Relaxed point defects in Ti8Ru13Ge7 (R3m)

Each is one defect in a periodic cell, named by the atoms that it adds and removes. Nearby atoms may have rearranged, and its site needn't be the most stable one. Unless it was free, the lattice is the bulk crystal's, which may come from another functional.

One Ti vacancy (Ge28Ru52Ti31, net moment 4.6 μB), relaxed in r2SCAN:
111
Lattice="8.5607 0 0 -4.2803 7.4137 0 17.1213 -9.885 24.5368" pbc="T T T"
Ge 6.437 1.316 0.91
Ge -0.045 4.917 0.909
Ge 4.358 4.917 0.91
Ge 2.157 1.246 1.019
Ru 2.157 6.188 1.74
Ru 0.029 2.474 1.804
Ru 4.284 2.474 1.804
Ru -2.124 6.203 1.804
Ti 6.437 3.717 2.569
Ti 4.305 0.005 2.699
Ti 8.569 0.005 2.699
Ti 2.157 3.726 2.699
Ru 2.157 1.246 3.622
Ru 6.437 1.25 3.568
Ru 0.013 4.95 3.568
Ru 4.301 4.95 3.568
Ge 6.437 -1.226 4.411
Ge 10.717 -1.232 4.43
Ge 4.302 2.484 4.43
Ge 8.572 2.484 4.43
Ru 4.302 0.007 5.309
Ru 8.572 0.007 5.309
Ru 2.157 3.723 5.309
Ru 6.437 3.717 5.265
Ti 4.295 -2.462 6.163
Ti 8.579 -2.462 6.163
Ti 2.157 1.246 6.18
Ti 6.437 1.247 6.163
Ru 6.437 -1.226 7.049
Ru 10.717 -1.228 7.049
Ru 4.299 2.482 7.049
Ru 8.575 2.482 7.049
Ge 4.299 0.009 7.92
Ge 8.575 0.009 7.92
Ge 2.157 3.719 7.92
Ge 6.437 3.717 7.906
Ru 8.579 -2.463 8.795
Ru 12.855 -2.463 8.795
Ru 6.437 1.248 8.795
Ru 10.717 1.246 8.8
Ti 6.437 -1.226 9.661
Ti 10.717 -1.227 9.663
Ti 4.298 2.482 9.663
Ti 8.576 2.482 9.663
Ru 10.717 -3.697 10.538
Ru 14.998 -3.697 10.539
Ru 8.577 0.01 10.539
Ru 12.858 0.01 10.539
Ge 8.577 -2.461 11.41
Ge 12.858 -2.461 11.41
Ge 6.437 1.245 11.41
Ge 10.717 1.246 11.412
Ru 8.577 -4.933 12.285
Ru 12.858 -4.933 12.285
Ru 6.437 -1.226 12.285
Ru 10.717 -1.226 12.285
Ti 10.717 -3.697 13.156
Ti 14.998 -3.697 13.157
Ti 8.577 0.01 13.157
Ti 12.858 0.01 13.157
Ru 8.577 -2.461 14.029
Ru 12.858 -2.461 14.029
Ru 6.437 1.245 14.029
Ru 10.717 1.246 14.03
Ge 12.857 -4.932 14.903
Ge 17.139 -4.932 14.903
Ge 10.717 -1.226 14.903
Ge 14.998 -1.226 14.908
Ru 10.717 -3.697 15.773
Ru 14.998 -3.698 15.775
Ru 8.578 0.01 15.775
Ru 12.857 0.01 15.775
Ti 14.998 -6.168 16.653
Ti 19.278 -6.171 16.652
Ti 12.861 -2.46 16.652
Ti 17.135 -2.46 16.652
Ru 12.859 -4.933 17.518
Ru 17.137 -4.933 17.518
Ru 10.718 -1.224 17.518
Ru 14.998 -1.226 17.527
Ge 12.856 -7.405 18.4
Ge 17.14 -7.405 18.4
Ge 10.718 -3.697 18.386
Ge 14.998 -3.695 18.4
Ru 14.998 -6.168 19.273
Ru 19.278 -6.177 19.263
Ru 12.866 -2.457 19.263
Ru 17.13 -2.457 19.263
Ti 12.852 -4.929 20.145
Ti 17.144 -4.929 20.145
Ti 10.718 -1.232 20.145
Ti 14.998 -1.225 20.195
Ru 17.132 -7.4 21.015
Ru 21.425 -7.4 21.015
Ru 14.998 -3.704 21.015
Ru 19.278 -3.697 20.967
Ge 14.998 -6.168 21.877
Ge 19.278 -6.197 21.859
Ge 12.883 -2.447 21.859
Ge 17.113 -2.447 21.859
Ru 23.558 -8.664 22.766
Ru 17.159 -4.92 22.766
Ru 21.397 -4.92 22.766
Ru 19.279 -8.639 22.905
Ti 19.279 -3.696 23.609
Ti 16.917 -7.275 23.705
Ti 21.64 -7.276 23.705
Ti 14.998 -3.952 23.705
Ti 17.191 -9.844 24.506
Ti 21.365 -9.844 24.505
Ti 19.278 -6.23 24.505
